Relaxed structures from a DFT study of interstitial Ni at the 30° Shockley partial in Si (Fd-3m)

They can include metastable forms and reference structures, such as a clean host or a free molecule. Learned potentials proposed many of the starting structures, and made any amorphous part.

The defect in the perfect supercell (NiSi576, charge +2), relaxed in r2SCAN:
577
Lattice="20.0042 -18.8602 0 20.0042 18.8602 0 0 0 15.3993" pbc="T T T"
Si 20.002 -16.504 0.001
Si 22.224 -15.72 0.003
Si 15.558 -13.359 0.001
Si 22.225 -13.362 0
Si 17.78 -12.574 0.001
Si 24.447 -12.577 -0.001
Si 11.114 -10.215 0.001
Si 17.78 -10.216 0.001
Si 24.442 -10.219 0.003
Si 13.336 -9.431 0.002
Si 20.001 -9.431 0.001
Si 26.665 -9.442 0.037
Si 13.337 -7.072 0.002
Si 20.002 -7.072 0
Si 8.891 -6.29 0.003
Si 15.559 -6.288 0.002
Si 22.224 -6.287 0
Si 8.892 -3.93 0.003
Si 15.56 -3.928 0.002
Si 22.226 -3.929 0
Si 35.565 -3.928 0.001
Si 4.446 -3.146 0.003
Si 11.115 -3.149 0.005
Si 17.782 -3.145 0.002
Si 24.447 -3.145 0
Si 31.118 -3.146 0.001
Si 4.445 -0.787 0.002
Si 11.118 -0.79 0.007
Si 17.783 -0.786 0.003
Si 24.45 -0.785 0
Si 31.118 -0.785 0
Si 37.786 -0.786 0.001
Si 0 -0.002 0.002
Si 6.667 -0.003 0.004
Si 13.34 -0.007 0.007
Si 20.005 -0.001 0.002
Si 26.672 -0.002 0
Si 33.341 -0.002 0.001
Si 6.667 2.358 0.003
Si 13.345 2.351 0.013
Si 20.006 2.357 0.002
Si 26.673 2.358 0
Si 33.34 2.358 0.001
Si 8.892 3.13 0.019
Si 15.566 3.139 0.008
Si 22.228 3.141 0.002
Si 28.895 3.141 0.001
Si 35.562 3.142 0.002
Si 8.894 5.489 0.019
Si 15.57 5.497 0.011
Si 22.229 5.5 0.002
Si 28.896 5.501 0.001
Si 11.113 6.285 0
Si 17.79 6.285 0.006
Si 24.451 6.284 0.002
Si 31.117 6.285 0.001
Si 11.128 8.649 0.021
Si 17.788 8.643 0.005
Si 24.452 8.644 0.001
Si 13.348 9.43 0.016
Si 20.009 9.429 0.004
Si 26.673 9.427 0.002
Si 13.338 11.789 0.001
Si 20.006 11.787 0.002
Si 26.674 11.787 0.002
Si 15.56 12.573 0.001
Si 22.229 12.572 0.002
Si 22.228 14.93 0.002
Si 17.783 15.716 0.002
Si 18.891 -15.718 1.927
Si 18.891 -13.36 1.925
Si 25.559 -13.362 1.923
Si 14.446 -12.574 1.926
Si 21.113 -12.575 1.925
Si 14.447 -10.215 1.926
Si 21.111 -10.217 1.926
Si 27.796 -10.225 1.944
Si 10.002 -9.432 1.927
Si 16.669 -9.43 1.927
Si 23.332 -9.431 1.928
Si 10.003 -7.073 1.927
Si 16.669 -7.072 1.926
Si 23.336 -7.072 1.923
Si 30.009 -7.071 1.921
Si 12.225 -6.29 1.928
Si 18.891 -6.287 1.926
Si 25.558 -6.291 1.924
Si 32.231 -6.287 1.927
Si 5.558 -3.93 1.927
Si 12.227 -3.931 1.929
Si 18.893 -3.929 1.926
Si 25.561 -3.93 1.922
Si 32.231 -3.928 1.925
Si 7.78 -3.146 1.928
Si 14.449 -3.147 1.929
Si 21.114 -3.144 1.926
Si 27.783 -3.146 1.923
Si 34.453 -3.144 1.926
Si 1.111 -0.787 1.926
Si 7.78 -0.786 1.928
Si 14.452 -0.788 1.931
Si 21.116 -0.786 1.926
Si 27.784 -0.785 1.923
Si 34.453 -0.785 1.926
Si 3.333 -0.003 1.928
Si 10.004 -0.008 1.932
Si 16.673 -0.003 1.93
Si 23.338 -0.002 1.926
Si 30.006 -0.002 1.925
Si 36.675 -0.001 1.927
Si 3.333 2.356 1.927
Si 10.008 2.351 1.939
Si 16.676 2.355 1.931
Si 23.339 2.357 1.926
Si 30.007 2.358 1.925
Si 36.674 2.358 1.926
Si 5.555 3.139 1.93
Si 12.228 3.141 1.933
Si 18.897 3.142 1.929
Si 25.561 3.141 1.926
Si 32.229 3.142 1.926
Si 12.228 5.501 1.925
Si 18.899 5.5 1.93
Si 25.562 5.5 1.926
Si 32.229 5.502 1.925
Si 7.778 6.276 1.938
Si 14.451 6.285 1.931
Si 21.12 6.285 1.929
Si 27.784 6.284 1.926
Si 14.459 8.643 1.936
Si 21.12 8.644 1.927
Si 27.785 8.644 1.926
Si 10.009 9.431 1.938
Si 16.678 9.43 1.931
Si 23.341 9.428 1.927
Si 16.673 11.788 1.926
Si 23.34 11.787 1.926
Si 18.895 12.573 1.927
Si 25.562 12.571 1.927
Si 18.894 14.931 1.926
Si 21.117 15.715 1.927
Si 15.558 -13.359 3.85
Si 22.223 -13.361 3.849
Si 17.779 -12.574 3.85
Si 24.444 -12.576 3.847
Si 24.448 -10.217 3.849
Si 20.003 -7.073 3.849
Si 26.672 -7.072 3.847
Si 22.224 -6.287 3.85
Si 28.894 -6.285 3.844
Si 22.226 -3.929 3.849
Si 28.896 -3.926 3.847
Si 24.449 -3.147 3.849
Si 31.118 -3.143 3.85
Si 24.451 -0.787 3.848
Si 31.119 -0.784 3.85
Si 26.672 -0.001 3.849
Si 26.673 2.358 3.849
Si 20.003 -16.503 3.851
Si 22.225 -15.719 3.852
Si 11.114 -10.215 3.851
Si 17.779 -10.216 3.85
Si 13.335 -9.431 3.852
Si 20.001 -9.431 3.852
Si 26.669 -9.431 3.857
Si 13.337 -7.072 3.852
Si 8.891 -6.289 3.852
Si 15.558 -6.287 3.853
Si 8.892 -3.93 3.852
Si 15.56 -3.929 3.853
Si 35.565 -3.928 3.85
Si 4.446 -3.146 3.852
Si 11.115 -3.148 3.854
Si 17.782 -3.144 3.852
Si 4.446 -0.787 3.852
Si 11.117 -0.789 3.856
Si 17.784 -0.787 3.853
Si 37.786 -0.786 3.851
Si 0 -0.002 3.852
Si 6.668 -0.004 3.853
Si 13.338 -0.002 3.855
Si 20.005 -0.001 3.852
Si 33.341 0 3.851
Si 6.669 2.355 3.853
Si 13.34 2.357 3.856
Si 20.007 2.357 3.853
Si 33.34 2.359 3.85
Si 8.892 3.137 3.86
Si 15.562 3.142 3.856
Si 22.229 3.142 3.852
Si 28.895 3.141 3.851
Si 35.562 3.143 3.851
Si 8.895 5.496 3.855
Si 15.563 5.5 3.854
Si 22.231 5.5 3.852
Si 28.896 5.501 3.85
Si 11.116 6.285 3.851
Si 17.785 6.286 3.854
Si 24.452 6.285 3.852
Si 31.117 6.285 3.851
Si 11.12 8.644 3.856
Si 17.789 8.644 3.854
Si 24.452 8.643 3.851
Si 13.341 9.43 3.857
Si 20.009 9.429 3.853
Si 26.674 9.428 3.852
Si 13.34 11.789 3.85
Si 20.007 11.787 3.851
Si 26.674 11.787 3.851
Si 15.561 12.573 3.851
Si 22.229 12.572 3.852
Si 22.228 14.93 3.851
Si 17.783 15.716 3.852
Si 18.892 -15.718 5.776
Si 18.889 -13.359 5.774
Si 25.558 -13.361 5.769
Si 14.447 -12.574 5.776
Si 21.11 -12.574 5.773
Si 14.447 -10.215 5.775
Si 21.114 -10.216 5.774
Si 27.784 -10.216 5.779
Si 10.003 -9.432 5.777
Si 16.668 -9.43 5.776
Si 23.336 -9.431 5.775
Si 30.004 -9.426 5.771
Si 10.003 -7.072 5.776
Si 16.67 -7.072 5.775
Si 23.337 -7.072 5.772
Si 30.007 -7.068 5.767
Si 12.225 -6.288 5.778
Si 18.891 -6.287 5.775
Si 25.559 -6.288 5.773
Si 32.23 -6.286 5.774
Si 5.558 -3.93 5.776
Si 12.227 -3.929 5.778
Si 18.893 -3.929 5.775
Si 25.561 -3.929 5.773
Si 32.231 -3.927 5.774
Si 7.78 -3.146 5.777
Si 14.448 -3.143 5.779
Si 21.115 -3.143 5.774
Si 27.782 -3.141 5.771
Si 34.453 -3.143 5.775
Si 1.112 -0.787 5.776
Si 7.781 -0.787 5.777
Si 14.45 -0.784 5.779
Si 21.117 -0.786 5.775
Si 27.784 -0.783 5.773
Si 34.453 -0.784 5.775
Si 3.334 -0.002 5.777
Si 10.003 -0.005 5.78
Si 16.672 -0.001 5.779
Si 23.338 -0.001 5.774
Si 30.006 -0.001 5.775
Si 36.675 0 5.776
Si 3.333 2.356 5.776
Si 10.006 2.354 5.782
Si 16.674 2.357 5.778
Si 23.34 2.357 5.775
Si 30.007 2.359 5.775
Si 36.674 2.358 5.775
Si 5.555 3.141 5.776
Si 12.226 3.142 5.781
Si 18.895 3.142 5.778
Si 25.562 3.142 5.775
Si 32.229 3.143 5.776
Si 12.229 5.501 5.773
Si 18.897 5.5 5.777
Si 25.563 5.501 5.776
Si 32.229 5.502 5.775
Si 7.774 6.285 5.769
Si 14.451 6.286 5.78
Si 21.119 6.285 5.777
Si 27.785 6.285 5.776
Si 14.455 8.645 5.779
Si 21.12 8.643 5.777
Si 27.786 8.644 5.776
Si 16.676 9.43 5.778
Si 23.341 9.428 5.777
Si 16.674 11.789 5.775
Si 23.34 11.787 5.776
Si 18.896 12.573 5.777
Si 25.562 12.571 5.777
Si 18.895 14.931 5.775
Si 21.117 15.715 5.777
Si 20.004 -16.503 7.7
Si 22.226 -15.719 7.701
Si 15.558 -13.359 7.7
Si 22.22 -13.36 7.696
Si 17.779 -12.574 7.7
Si 24.44 -12.574 7.691
Si 11.115 -10.215 7.701
Si 17.779 -10.216 7.699
Si 24.448 -10.215 7.698
Si 13.336 -9.431 7.702
Si 20 -9.43 7.698
Si 26.673 -9.433 7.707
Si 13.338 -7.072 7.701
Si 20.002 -7.072 7.698
Si 26.671 -7.072 7.696
Si 8.891 -6.289 7.702
Si 15.559 -6.287 7.702
Si 22.223 -6.285 7.696
Si 28.89 -6.28 7.688
Si 8.892 -3.929 7.702
Si 15.561 -3.928 7.702
Si 22.226 -3.927 7.698
Si 28.894 -3.922 7.694
Si 35.565 -3.928 7.699
Si 4.446 -3.146 7.702
Si 11.114 -3.146 7.704
Si 17.782 -3.144 7.702
Si 24.447 -3.141 7.696
Si 31.118 -3.144 7.699
Si 4.446 -0.787 7.701
Si 11.117 -0.786 7.703
Si 17.784 -0.786 7.702
Si 24.45 -0.783 7.698
Si 31.119 -0.784 7.699
Si 37.786 -0.785 7.7
Si 0 -0.001 7.701
Si 6.668 -0.003 7.702
Si 13.337 0.001 7.706
Si 20.006 -0.001 7.701
Si 26.672 0 7.699
Si 33.341 0 7.7
Si 6.667 2.356 7.7
Si 13.339 2.362 7.705
Si 20.007 2.357 7.701
Si 26.673 2.359 7.7
Si 33.341 2.359 7.7
Si 8.889 3.139 7.705
Si 15.562 3.142 7.705
Si 22.229 3.141 7.701
Si 28.895 3.142 7.701
Si 35.563 3.143 7.701
Si 8.887 5.498 7.685
Si 15.565 5.501 7.702
Si 22.23 5.5 7.701
Si 28.896 5.502 7.701
Si 11.104 6.293 7.688
Si 17.787 6.286 7.703
Si 24.451 6.285 7.701
Si 31.118 6.286 7.701
Si 17.787 8.644 7.701
Si 24.453 8.644 7.701
Si 11.118 8.652 7.686
Si 13.341 9.432 7.703
Si 20.008 9.429 7.702
Si 26.674 9.428 7.702
Si 13.34 11.791 7.697
Si 20.007 11.788 7.7
Si 26.674 11.788 7.701
Si 15.562 12.574 7.7
Si 22.229 12.572 7.701
Si 22.228 14.93 7.701
Si 17.783 15.716 7.701
Si 18.892 -15.718 9.626
Si 18.89 -13.359 9.624
Si 25.548 -13.362 9.611
Si 14.447 -12.574 9.626
Si 21.111 -12.574 9.623
Si 14.448 -10.215 9.625
Si 21.109 -10.215 9.622
Si 27.79 -10.219 9.635
Si 10.003 -9.432 9.627
Si 16.67 -9.43 9.626
Si 23.328 -9.427 9.617
Si 30.009 -9.414 9.604
Si 10.004 -7.071 9.626
Si 16.67 -7.072 9.625
Si 23.333 -7.068 9.62
Si 30.006 -7.056 9.608
Si 12.226 -6.288 9.627
Si 18.892 -6.287 9.625
Si 25.552 -6.279 9.614
Si 32.232 -6.288 9.624
Si 5.558 -3.929 9.626
Si 12.227 -3.928 9.627
Si 18.894 -3.929 9.625
Si 25.558 -3.922 9.62
Si 32.232 -3.927 9.624
Si 7.78 -3.146 9.627
Si 14.449 -3.144 9.628
Si 21.115 -3.144 9.625
Si 27.781 -3.141 9.62
Si 34.454 -3.143 9.625
Si 1.111 -0.786 9.625
Si 7.78 -0.785 9.626
Si 14.451 -0.785 9.627
Si 21.117 -0.786 9.625
Si 27.784 -0.782 9.623
Si 34.453 -0.784 9.624
Si 3.334 -0.003 9.626
Si 10.003 -0.004 9.629
Si 16.673 -0.001 9.628
Si 23.339 -0.002 9.625
Si 30.006 -0.001 9.625
Si 36.675 -0.001 9.626
Si 3.333 2.356 9.626
Si 10.006 2.359 9.629
Si 16.675 2.357 9.627
Si 23.34 2.357 9.626
Si 30.007 2.359 9.625
Si 36.675 2.358 9.625
Si 5.556 3.139 9.626
Si 18.896 3.142 9.627
Si 25.561 3.142 9.626
Si 32.229 3.143 9.626
Si 12.225 3.15 9.632
Si 12.223 5.518 9.605
Si 18.897 5.501 9.626
Si 25.563 5.501 9.626
Si 32.23 5.502 9.625
Si 7.765 6.275 9.602
Si 14.452 6.286 9.627
Si 21.119 6.285 9.627
Si 27.784 6.285 9.626
Si 14.455 8.644 9.625
Si 21.119 8.644 9.626
Si 27.785 8.645 9.626
Si 16.676 9.431 9.627
Si 23.341 9.428 9.627
Si 16.675 11.79 9.624
Si 23.34 11.788 9.626
Si 18.897 12.573 9.626
Si 25.562 12.571 9.627
Si 18.895 14.932 9.625
Si 21.117 15.715 9.626
Si 22.221 -13.359 11.547
Si 24.441 -12.568 11.534
Si 24.433 -10.209 11.542
Si 26.648 -9.414 11.541
Si 20.003 -7.072 11.549
Si 26.66 -7.056 11.538
Si 22.224 -6.287 11.548
Si 28.885 -6.283 11.531
Si 22.226 -3.928 11.549
Si 28.894 -3.922 11.544
Si 35.564 -3.929 11.549
Si 24.448 -3.145 11.549
Si 31.118 -3.145 11.549
Si 24.45 -0.786 11.55
Si 31.119 -0.784 11.549
Si 26.672 -0.002 11.55
Si 26.673 2.358 11.55
Si 33.341 2.359 11.55
Si 8.874 5.447 11.505
Si 11.143 8.689 11.516
Si 13.338 11.788 11.55
Si 15.562 12.571 11.55
Si 20.003 -16.503 11.55
Si 22.226 -15.719 11.551
Si 15.558 -13.359 11.55
Si 17.78 -12.574 11.55
Si 11.115 -10.215 11.55
Si 17.78 -10.215 11.55
Si 13.336 -9.431 11.551
Si 20.002 -9.431 11.55
Si 13.338 -7.072 11.551
Si 8.892 -6.289 11.552
Si 15.559 -6.288 11.551
Si 8.893 -3.928 11.552
Si 15.561 -3.928 11.551
Si 4.446 -3.147 11.552
Si 11.115 -3.146 11.553
Si 17.782 -3.144 11.551
Si 4.444 -0.787 11.551
Si 11.117 -0.785 11.553
Si 17.784 -0.786 11.552
Si 37.786 -0.786 11.55
Si 0 -0.002 11.551
Si 6.666 -0.007 11.553
Si 13.339 -0.001 11.553
Si 20.006 -0.001 11.551
Si 33.341 -0.001 11.55
Si 6.663 2.355 11.554
Si 13.341 2.361 11.552
Si 20.007 2.357 11.551
Si 8.897 3.102 11.575
Si 15.564 3.141 11.554
Si 22.228 3.142 11.551
Si 28.895 3.141 11.551
Si 35.563 3.142 11.551
Si 15.563 5.5 11.551
Si 22.23 5.501 11.551
Si 28.896 5.502 11.55
Si 11.142 6.246 11.557
Si 17.785 6.285 11.552
Si 24.451 6.285 11.551
Si 31.118 6.285 11.551
Si 17.786 8.644 11.551
Si 24.452 8.644 11.551
Si 13.364 9.421 11.57
Si 20.008 9.429 11.552
Si 26.674 9.428 11.552
Si 20.006 11.787 11.55
Si 26.674 11.788 11.551
Si 22.229 12.571 11.552
Si 22.227 14.93 11.551
Si 17.783 15.715 11.551
Ni 9.369 7.516 12.38
Si 18.892 -15.718 13.476
Si 18.891 -13.359 13.475
Si 25.551 -13.345 13.456
Si 14.447 -12.575 13.476
Si 21.114 -12.575 13.475
Si 14.447 -10.215 13.475
Si 21.113 -10.216 13.475
Si 27.74 -10.163 13.485
Si 10.003 -9.432 13.476
Si 16.669 -9.431 13.476
Si 23.334 -9.43 13.476
Si 30.021 -9.404 13.515
Si 10.004 -7.072 13.476
Si 16.67 -7.072 13.475
Si 23.334 -7.071 13.473
Si 30.001 -7.053 13.451
Si 12.226 -6.289 13.477
Si 18.892 -6.287 13.475
Si 25.557 -6.29 13.475
Si 32.23 -6.288 13.473
Si 5.558 -3.929 13.476
Si 12.227 -3.929 13.477
Si 18.893 -3.929 13.475
Si 25.56 -3.929 13.474
Si 32.231 -3.926 13.474
Si 7.78 -3.147 13.478
Si 14.449 -3.145 13.477
Si 21.115 -3.144 13.475
Si 27.782 -3.146 13.474
Si 34.454 -3.144 13.475
Si 1.112 -0.785 13.476
Si 7.78 -0.786 13.478
Si 14.45 -0.785 13.477
Si 21.116 -0.786 13.475
Si 27.784 -0.785 13.473
Si 34.453 -0.784 13.475
Si 3.335 -0.001 13.477
Si 10.005 -0.01 13.483
Si 16.673 -0.002 13.478
Si 23.338 -0.002 13.475
Si 30.006 -0.003 13.475
Si 36.675 -0.001 13.476
Si 3.334 2.36 13.477
Si 10.016 2.351 13.499
Si 16.674 2.357 13.478
Si 23.339 2.357 13.475
Si 30.007 2.358 13.475
Si 36.674 2.358 13.475
Si 5.557 3.147 13.478
Si 12.239 3.131 13.488
Si 18.896 3.142 13.477
Si 25.561 3.141 13.476
Si 32.229 3.142 13.476
Si 12.246 5.489 13.488
Si 18.896 5.5 13.476
Si 25.562 5.501 13.475
Si 32.229 5.502 13.475
Si 7.772 6.253 13.504
Si 14.463 6.278 13.486
Si 21.118 6.285 13.477
Si 27.784 6.284 13.476
Si 14.461 8.636 13.496
Si 21.119 8.644 13.476
Si 27.785 8.645 13.475
Si 16.679 9.429 13.48
Si 23.34 9.428 13.476
Si 16.673 11.788 13.476
Si 23.34 11.787 13.476
Si 18.896 12.573 13.476
Si 25.562 12.571 13.477
Si 18.895 14.932 13.475
Si 21.117 15.716 13.476
Si 26.674 -7.076 15.396
Si 28.895 -6.292 15.394
Si 28.896 -3.929 15.396
